Relaxed crystal structures

FeIn2Se3S (P63/mmc), relaxed in r2SCAN+rVV10:
{"group": "P6_3/mmc", "cell": {"a": 3.964, "c": 23.635}, "sites": [["Fe", "2d", "2/3", "1/3", 0.25], ["In", "4f", "1/3", "2/3", 0.0761], ["Se", "2a", 0, 0, 0], ["Se", "4f", "1/3", "2/3", 0.6344], ["S", "2c", "1/3", "-1/3", 0.25]]}

FeIn2Se3S (R-3m), relaxed in r2SCAN+rVV10:
{"group": "R-3m", "cell": {"a": 7.769, "c": 18.975}, "sites": [["Fe", "6c", 0, 0, 0.1353], ["In", "3b", 0, 0, 0.5], ["In", "9e", 0.5, 0, 0], ["S", "6c", 0, 0, 0.2579], ["Se", "18h", 0.1687, 0.3374, 0.0831]]}

FeIn2Se3S (Pc), relaxed in r2SCAN+rVV10:
{"group": "Pc", "cell": {"a": 12.893, "b": 3.975, "c": 6.903, "beta": 100.41}, "sites": [["Fe", "2a", 0, 0.2232, 0], ["In", "2a", 0.3083, 0.2479, 0.781], ["In", "2a", 0.6371, 0.2501, 0.5495], ["Se", "2a", 0.1988, 0.2536, 0.0771], ["Se", "2a", 0.4359, 0.2491, 0.4895], ["Se", "2a", 0.7336, 0.2497, 0.9152], ["S", "2a", 0.964, 0.2577, 0.6595]]}

FeIn2Se3S (P21/m), relaxed in r2SCAN+rVV10:
{"group": "P2_1/m", "cell": {"a": 6.883, "b": 3.999, "c": 13.04, "beta": 81.2}, "sites": [["In", "2e", 0.2587, 0.25, -0.0052], ["Se", "2e", 0.5433, 0.25, 0.1187], ["Se", "2e", 0.0517, 0.75, 0.1125], ["Fe", "2e", 0.5063, 0.25, 0.3099], ["In", "2e", 0.9794, 0.75, 0.3172], ["S", "2e", 0.6175, 0.75, 0.3657], ["Se", "2e", 0.1521, 0.25, 0.3901]]}

FeIn2Se3S (P1), relaxed in r2SCAN+rVV10:
{"group": "P1", "cell": {"a": 3.975, "b": 7.122, "c": 25.096, "alpha": 89.24, "beta": 85.67, "gamma": 89.12}, "sites": [["Fe", "1a", 0, 0, 0], ["Fe", "1a", 0, 0.5003, 0.0008], ["Fe", "1a", 0.5052, 0.2512, 0.9897], ["Fe", "1a", 0.505, 0.7501, 0.9894], ["In", "1a", 0.07, 0.0487, 0.3848], ["In", "1a", 0.1378, 0.4106, 0.2182], ["In", "1a", 0.396, 0.8375, 0.7757], ["In", "1a", 0.4654, 0.2027, 0.6093], ["In", "1a", 0.565, 0.5488, 0.3849], ["In", "1a", 0.6253, 0.9104, 0.218], ["In", "1a", 0.9062, 0.3387, 0.7761], ["In", "1a", 0.9666, 0.7026, 0.6091], ["Se", "1a", 0.0384, 0.7184, 0.4332], ["Se", "1a", 0.0999, 0.0707, 0.2841], ["Se", "1a", 0.1509, 0.7421, 0.1651], ["Se", "1a", 0.3803, 0.5083, 0.8247], ["Se", "1a", 0.4345, 0.8622, 0.6751], ["Se", "1a", 0.4948, 0.5345, 0.5563], ["Se", "1a", 0.5423, 0.2182, 0.4331], ["Se", "1a", 0.604, 0.5709, 0.2841], ["Se", "1a", 0.6679, 0.2425, 0.1653], ["Se", "1a", 0.8676, 0.0079, 0.8239], ["Se", "1a", 0.9381, 0.3628, 0.6754], ["Se", "1a", 0.993, 0.035, 0.5564], ["S", "1a", 0.0272, 0.2535, 0.9435], ["S", "1a", 0.0269, 0.7516, 0.9433], ["S", "1a", 0.4784, 0.4986, 0.0463], ["S", "1a", 0.4782, 0.9979, 0.0457]]}

FeIn2Se3S (P1), relaxed in r2SCAN+rVV10:
{"group": "P1", "cell": {"a": 5.65, "b": 5.752, "c": 6.925, "alpha": 65.91, "beta": 65.87, "gamma": 90.43}, "sites": [["Fe", "1a", 0, 0, 0], ["In", "1a", 0.494, 0.4953, -0.0106], ["In", "1a", 0.7508, 0.2437, 0.4901], ["S", "1a", 0.1216, 0.1054, 0.2396], ["Se", "1a", 0.6051, 0.6474, 0.2541], ["Se", "1a", 0.339, 0.8658, 0.7278], ["Se", "1a", 0.9175, 0.3915, 0.7278]]}

FeIn2Se3S (P41), relaxed in r2SCAN+rVV10:
{"group": "P4_1", "cell": {"a": 7.804, "c": 10.897}, "sites": [["Fe", "4a", 0.0052, 0.2341, 0.002], ["In", "4a", 0.4984, 0.2333, -0.0083], ["In", "4a", 0.2379, 0.252, 0.3642], ["S", "4a", 0.9797, 0.2366, 0.2295], ["Se", "4a", 0.0115, 0.2358, 0.7597], ["Se", "4a", 0.5269, 0.2388, 0.2419], ["Se", "4a", 0.4668, 0.2358, 0.7439]]}

FeIn2Se3S (P-1), relaxed in r2SCAN+rVV10:
{"group": "P-1", "cell": {"a": 3.92, "b": 7.089, "c": 24.587, "alpha": 85.38, "beta": 85.45, "gamma": 88.27}, "sites": [["Fe", "2i", 0.2474, 0.1236, 0.0052], ["Fe", "2i", 0.2477, 0.6236, 0.0051], ["In", "2i", 0.1395, 0.5074, 0.7703], ["In", "2i", 0.1731, 0.2389, 0.6142], ["In", "2i", 0.3441, 0.2602, 0.385], ["In", "2i", 0.3771, 0.9932, 0.2288], ["Se", "2i", 0.0815, 0.1721, 0.8238], ["Se", "2i", 0.1999, 0.5813, 0.5616], ["Se", "2i", 0.2033, 0.9449, 0.692], ["Se", "2i", 0.2864, 0.9194, 0.439], ["Se", "2i", 0.3089, 0.5554, 0.3077], ["Se", "2i", 0.3927, 0.329, 0.176], ["S", "2i", 0.2756, 0.3893, 0.9468], ["S", "2i", 0.2758, 0.8895, 0.9468]]}

FeIn2Se3S (P1), relaxed in r2SCAN+rVV10:
{"group": "P1", "cell": {"a": 3.981, "b": 7.122, "c": 49.658, "alpha": 91.32, "beta": 92.04, "gamma": 90.92}, "sites": [["Fe", "1a", 0, 0, 0], ["Fe", "1a", 0.0002, 0.4993, 0], ["Fe", "1a", 0.4565, 0.2339, 0.9033], ["Fe", "1a", 0.4569, 0.7337, 0.9033], ["Fe", "1a", 0.5026, 0.2505, 0.0056], ["Fe", "1a", 0.5025, 0.7506, 0.0054], ["Fe", "1a", 0.9542, 0.4829, 0.8977], ["Fe", "1a", 0.9543, 0.9828, 0.8978], ["In", "1a", 0.0084, 0.7941, 0.5088], ["In", "1a", 0.0614, 0.1618, 0.5928], ["In", "1a", 0.1183, 0.5169, 0.7057], ["In", "1a", 0.1759, 0.8863, 0.7898], ["In", "1a", 0.2833, 0.8491, 0.115], ["In", "1a", 0.3406, 0.2158, 0.1991], ["In", "1a", 0.3994, 0.5712, 0.3119], ["In", "1a", 0.4523, 0.9389, 0.396], ["In", "1a", 0.5084, 0.2941, 0.5088], ["In", "1a", 0.5615, 0.6618, 0.5928], ["In", "1a", 0.6169, 0.0168, 0.7057], ["In", "1a", 0.6649, 0.3867, 0.7897], ["In", "1a", 0.7962, 0.349, 0.1151], ["In", "1a", 0.8457, 0.716, 0.1991], ["In", "1a", 0.8992, 0.0712, 0.3119], ["In", "1a", 0.9523, 0.4388, 0.3959], ["Se", "1a", 0.025, 0.1364, 0.542], ["Se", "1a", 0.0681, 0.4944, 0.6171], ["Se", "1a", 0.1075, 0.1824, 0.6791], ["Se", "1a", 0.1361, 0.8593, 0.739], ["Se", "1a", 0.1702, 0.2189, 0.8141], ["Se", "1a", 0.2893, 0.5147, 0.0884], ["Se", "1a", 0.3085, 0.191, 0.1482], ["Se", "1a", 0.3517, 0.5485, 0.2233], ["Se", "1a", 0.3901, 0.2367, 0.2852], ["Se", "1a", 0.4159, 0.9135, 0.3451], ["Se", "1a", 0.4588, 0.2714, 0.4202], ["Se", "1a", 0.4993, 0.9596, 0.4821], ["Se", "1a", 0.5251, 0.6364, 0.542], ["Se", "1a", 0.5679, 0.9944, 0.6171], ["Se", "1a", 0.6095, 0.6826, 0.6791], ["Se", "1a", 0.6324, 0.3595, 0.7389], ["Se", "1a", 0.6839, 0.7186, 0.8142], ["Se", "1a", 0.7717, 0.0152, 0.0883], ["Se", "1a", 0.8044, 0.6911, 0.1482], ["Se", "1a", 0.8477, 0.0484, 0.2234], ["Se", "1a", 0.8902, 0.7367, 0.2852], ["Se", "1a", 0.916, 0.4135, 0.3451], ["Se", "1a", 0.9589, 0.7714, 0.4202], ["Se", "1a", 0.9993, 0.4596, 0.4821], ["S", "1a", 0.0129, 0.2542, 0.0285], ["S", "1a", 0.0128, 0.7544, 0.0284], ["S", "1a", 0.4437, 0.4792, 0.8745], ["S", "1a", 0.4439, 0.9789, 0.8745], ["S", "1a", 0.4895, 0.9963, 0.9768], ["S", "1a", 0.4899, 0.4954, 0.9768], ["S", "1a", 0.9667, 0.2377, 0.9262], ["S", "1a", 0.9673, 0.7374, 0.9262]]}

FeIn2Se3S (P41), relaxed in HSE06+D3:
{"group": "P4_1", "cell": {"a": 7.748, "c": 10.826}, "sites": [["Fe", "4a", 0.0058, 0.2344, 0.002], ["In", "4a", 0.4987, 0.2324, -0.0083], ["In", "4a", 0.2394, 0.2526, 0.3649], ["S", "4a", 0.9819, 0.2401, 0.2316], ["Se", "4a", 0.0103, 0.2378, 0.7588], ["Se", "4a", 0.5248, 0.2418, 0.241], ["Se", "4a", 0.4685, 0.2377, 0.7449]]}

FeIn2Se3S (R3m), relaxed in r2SCAN+rVV10:
{"group": "R3m", "cell": {"a": 3.961, "c": 39.287}, "sites": [["Se", "3a", 0, 0, 0.043], ["In", "3a", 0, 0, 0.4087], ["S", "3a", 0, 0, 0.4698], ["Fe", "3a", 0, 0, 0.166], ["Se", "3a", 0, 0, 0.8658], ["In", "3a", 0, 0, 0.9299], ["Se", "3a", 0, 0, 0.2958]]}

FeIn2Se3S (P21/c), relaxed in r2SCAN+rVV10:
{"group": "P2_1/c", "cell": {"a": 24.302, "b": 3.927, "c": 7.107, "beta": 93.69}, "sites": [["Fe", "4e", 0.0051, 0.2498, 0.1262], ["In", "4e", 0.2271, 0.5587, 0.7512], ["In", "4e", 0.3848, 0.5071, 0.4906], ["Se", "4e", 0.1742, 0.051, 0.9142], ["Se", "4e", 0.3045, 0.547, 0.0518], ["Se", "4e", 0.4379, 0.0175, 0.3246], ["S", "4e", 0.0534, 0.7497, 0.1367]]}
